Relaxed surfaces of BiOK3 (P1)

Miller indices refer to the conventional cell with roughly a = 6.2 Å, b = 8.7 Å, c = 10.5 Å, alpha = 66.8°, beta = 73.9°, gamma = 90.4°. A slab's termination, or an adsorbate's site, needn't be the most stable one. Unless it was free, the lattice is the bulk crystal's, which may come from another functional.

A (001) slab (6 Bi, 18 K and 6 O atoms), relaxed in r2SCAN with the first 11 atoms held:
30
Lattice="6.3057 0 0 -0.0987 8.7349 0 0 0 31.2784" pbc="T T F"
K 0.244 4.25 13.279
K 3.338 2.092 13.873
Bi 0.181 0.289 14.192
K 3.3 6.811 14.354
O 3.048 6.182 16.924
Bi 2.792 4.153 16.99
K 2.344 8.539 17.26
K 5.958 2.112 17.45
K 5.79 6.126 17.526
O 4.244 3.856 18.405
O 1.272 4.092 18.359
Bi 6.279 0.167 7.833
O 0.32 2.15 8.109
K 3.176 6.825 8.228
K 3.012 1.929 8.499
K 0.125 4.506 8.561
O 1.346 8.316 9.144
O 4.681 8.705 9.247
K 6.18 1.839 10.729
K 6.146 7.089 10.994
Bi 3.297 4.544 11.119
K 2.951 8.432 11.147
K 2.799 5.993 19.765
K 2.819 2.33 20.115
K 5.945 4.074 20.36
Bi 6.108 8.547 20.42
K 3.007 8.253 22.445
Bi 3 4.316 23.056
K 6.191 2.27 23.544
K 6.154 6.114 23.515

A (001) slab (12 Bi, 36 K and 12 O atoms), relaxed in r2SCAN with the first 30 atoms held:
60
Lattice="6.3057 0 0 -0.1974 17.4698 0 0 0 33.8488" pbc="T T F"
K 2.807 6.004 13.166
K 2.708 14.739 13.166
K 2.811 2.398 13.574
K 2.713 11.133 13.574
K 5.937 3.903 13.722
K 5.839 12.638 13.722
Bi 6.17 8.616 13.813
Bi 6.071 17.35 13.813
K 3.099 8.315 15.849
K 3 17.049 15.849
K 6.192 6.156 16.443
K 6.094 14.891 16.443
Bi 3.036 4.353 16.762
Bi 2.937 13.088 16.762
K 6.254 2.14 16.924
K 6.155 10.875 16.924
O 6.002 1.512 19.495
O 5.903 10.247 19.495
Bi 5.646 8.217 19.561
Bi 5.548 16.952 19.561
K 5.298 3.869 19.83
K 5.199 12.604 19.83
K 2.507 6.176 20.021
K 2.408 14.911 20.021
K 2.438 1.456 20.096
K 2.339 10.19 20.096
O 4.127 8.157 20.929
O 4.028 16.892 20.929
O 0.793 7.921 20.975
O 0.695 16.656 20.975
K 2.975 7.035 7.888
Bi 2.844 4.195 10.373
O 3.074 6.245 10.368
Bi 2.757 12.963 10.371
O 3.078 14.976 10.56
K 6.027 10.881 10.797
K 6.078 2.238 10.89
K 5.919 6.085 10.971
K 5.78 14.719 11.018
K 2.811 17.311 11.005
K 2.972 8.614 11.211
O 4.221 12.462 11.728
O 4.311 3.859 11.768
O 1.345 4.094 11.781
O 1.251 12.807 11.78
K 5.737 1.317 22.307
K 5.674 10.131 22.386
K 5.509 15.119 22.545
K 5.724 6.32 22.728
K 2.509 8.14 22.9
Bi 2.628 12.582 22.897
Bi 2.73 3.899 22.953
K 2.395 16.825 23.08
K 5.933 13.071 25.25
K 6.011 3.07 25.256
Bi 5.877 8.427 25.615
Bi 5.746 16.909 25.555
K 2.729 10.348 25.939
K 2.755 6.275 26.031
K 2.603 16.861 27.022

A (001) slab (12 Bi, 36 K and 12 O atoms), relaxed in r2SCAN with the first 30 atoms held:
60
Lattice="6.3057 0 0 -0.1974 17.4698 0 0 0 33.8488" pbc="T T F"
K 2.807 6.004 13.166
K 2.708 14.739 13.166
K 2.811 2.398 13.574
K 2.713 11.133 13.574
K 5.937 3.903 13.722
K 5.839 12.638 13.722
Bi 6.17 8.616 13.813
Bi 6.071 17.35 13.813
K 3.099 8.315 15.849
K 3 17.049 15.849
K 6.192 6.156 16.443
K 6.094 14.891 16.443
Bi 3.036 4.353 16.762
Bi 2.937 13.088 16.762
K 6.254 2.14 16.924
K 6.155 10.875 16.924
O 6.002 1.512 19.495
O 5.903 10.247 19.495
Bi 5.646 8.217 19.561
Bi 5.548 16.952 19.561
K 5.298 3.869 19.83
K 5.199 12.604 19.83
K 2.507 6.176 20.021
K 2.408 14.911 20.021
K 2.438 1.456 20.096
K 2.339 10.19 20.096
O 4.127 8.157 20.929
O 4.028 16.892 20.929
O 0.793 7.921 20.975
O 0.695 16.656 20.975
K 2.964 7.05 7.886
Bi 2.842 4.209 10.374
O 3.062 6.262 10.363
Bi 2.755 12.943 10.374
O 3.087 14.95 10.562
K 6.033 10.873 10.797
K 6.066 2.232 10.893
K 2.773 17.296 10.914
K 5.921 6.09 10.976
K 5.776 14.718 11.014
K 2.983 8.624 11.22
O 4.22 12.432 11.726
O 4.309 3.884 11.771
O 1.342 4.1 11.779
O 1.25 12.797 11.784
K 5.734 1.317 22.305
K 5.676 10.13 22.39
K 5.504 15.126 22.547
K 5.721 6.328 22.728
Bi 2.728 3.905 22.945
K 2.508 8.137 22.896
Bi 2.628 12.579 22.887
K 2.394 16.819 23.084
K 6.019 3.074 25.246
K 5.943 13.099 25.254
Bi 5.875 8.413 25.637
Bi 5.748 16.915 25.562
K 2.73 10.345 25.924
K 2.754 6.272 26.038
K 2.606 16.882 27.029

A (012) slab (9 Bi, 27 K and 9 O atoms), relaxed in r2SCAN with the first 15 atoms held:
45
Lattice="6.3057 0 0 -3.0521 16.2271 0 0 0 29.7067" pbc="T T F"
K -0.146 7.21 12.702
K 2.906 12.501 13.54
K 3.3 1.9 13.63
Bi -0.261 14.446 14.31
Bi 0.083 3.82 14.743
Bi 3.216 9.003 14.708
O 1.192 13.404 15.311
O -1.78 13.624 15.406
O -0.004 16.159 15.399
K 3.239 5.489 15.495
K -0.241 11.217 15.929
K 2.738 15.774 15.864
K 0.145 7.607 16.221
K 2.885 12.377 16.9
K 2.344 1.69 17.004
K 0.038 0.296 8.196
K 3.092 5.12 8.715
K 0.213 11.064 8.73
Bi -0.116 7.247 9.34
Bi 3.196 1.807 10.026
Bi 3.324 12.835 10.028
K 0.174 14.537 10.074
O 1.362 6.237 10.334
O 4.679 6.413 10.446
O 0.102 8.987 10.401
K -0.068 3.929 10.82
K 2.898 8.659 10.816
K 0.154 0.241 11.687
K 3.019 5.246 12.003
K -0.448 10.777 12.063
K -0.25 14.417 17.586
K -0.448 3.56 18.364
K 3.216 9.101 18.469
Bi 2.639 5.51 19.385
Bi -0.043 11.025 19.742
Bi 6.108 0.057 19.757
O 4.162 4.383 20.178
O 1.127 4.6 20.433
O 3.001 7.241 20.421
K 2.667 2.28 20.639
K 3.16 12.751 20.58
K -0.654 6.692 20.658
K 0.005 14.687 21.148
K -0.501 3.228 21.705
K 2.36 9.189 21.776

A (111) slab (9 Bi, 27 K and 9 O atoms), relaxed in r2SCAN with the first 17 atoms held:
45
Lattice="10.5854 0 0 5.1434 9.3648 0 0 0 30.3953" pbc="T T F"
K 3.209 0.221 12.453
K 12.81 6.12 12.861
K 6.861 6.545 13.533
O 6.217 9.29 13.807
K 6.342 0.114 14.103
K 12.052 2.787 14.12
Bi 15.148 9.312 15.01
Bi 10.165 6.402 15.429
Bi 4.899 3.111 15.589
O 10.639 1.585 16.064
K 2.5 0.021 16.231
K 8.586 3.192 16.375
O 5.201 7.966 16.413
K 13.725 6.354 16.881
K 6.626 6.113 17.252
K 11.739 3.339 17.534
K 10.754 9.238 17.942
K 9.311 3.467 8.679
K 4.904 2.685 8.821
O 8.456 5.872 8.846
K 12.873 6.54 8.845
K 8.864 8.453 8.823
Bi 6.705 6.051 9.879
Bi 6.89 0.175 10.537
Bi 12.404 3.376 10.479
O 7.304 7.764 10.859
K 0.135 0.05 11.141
K 9.679 6.217 11.315
O 7.208 4.821 11.443
K 5.146 3.387 12.151
K 8.614 2.983 12.36
K 10.199 0.299 18.665
O 9.597 3.182 18.876
K 9.969 5.915 19.152
K 4.235 3.153 19.509
Bi 8.115 3.07 20.277
Bi 8.146 9.216 20.441
Bi 13.369 6.358 20.55
O 8.959 1.547 21.347
K 11.268 3.109 21.329
O 8.772 4.701 21.338
K 6.49 6.066 21.385
K 6.735 0.134 21.654
K 15.43 9.017 22.204
K 10.001 6.535 22.476

A (011) slab (6 Bi, 18 K and 6 O atoms), relaxed in r2SCAN with the first 13 atoms held:
30
Lattice="6.3057 0 0 -2.9534 10.268 0 0 0 29.6432" pbc="T T F"
K -0.609 5.675 11.936
K 0.286 9.732 12.432
Bi 3.216 2.925 13.426
K 0.145 0.975 14.084
K 2.906 6.555 14.077
K -0.241 4.283 15.559
Bi -0.261 7.893 15.686
O 1.192 6.499 16.065
O -1.78 6.647 16.254
K 3.202 1.182 16.854
K 2.885 4.836 16.967
O -0.004 8.875 17.463
K 2.738 8.314 17.687
K -0.119 0.55 7.918
Bi -0.076 3.933 7.929
O 1.37 2.585 8.435
O 4.784 2.697 8.661
K 0.302 7.505 9.136
K 3.06 1.242 9.602
K 2.955 4.547 9.665
O 0.165 5.044 9.653
K -0.002 2.492 10.908
Bi 3.443 8.708 10.872
Bi -0.043 2.339 18.674
K -0.243 6.246 18.674
K -0.644 9.627 19.723
K 2.973 3.724 20.49
Bi 2.975 7.221 21.07
K 5.669 0.381 21.635
K -0.169 6.596 22.639
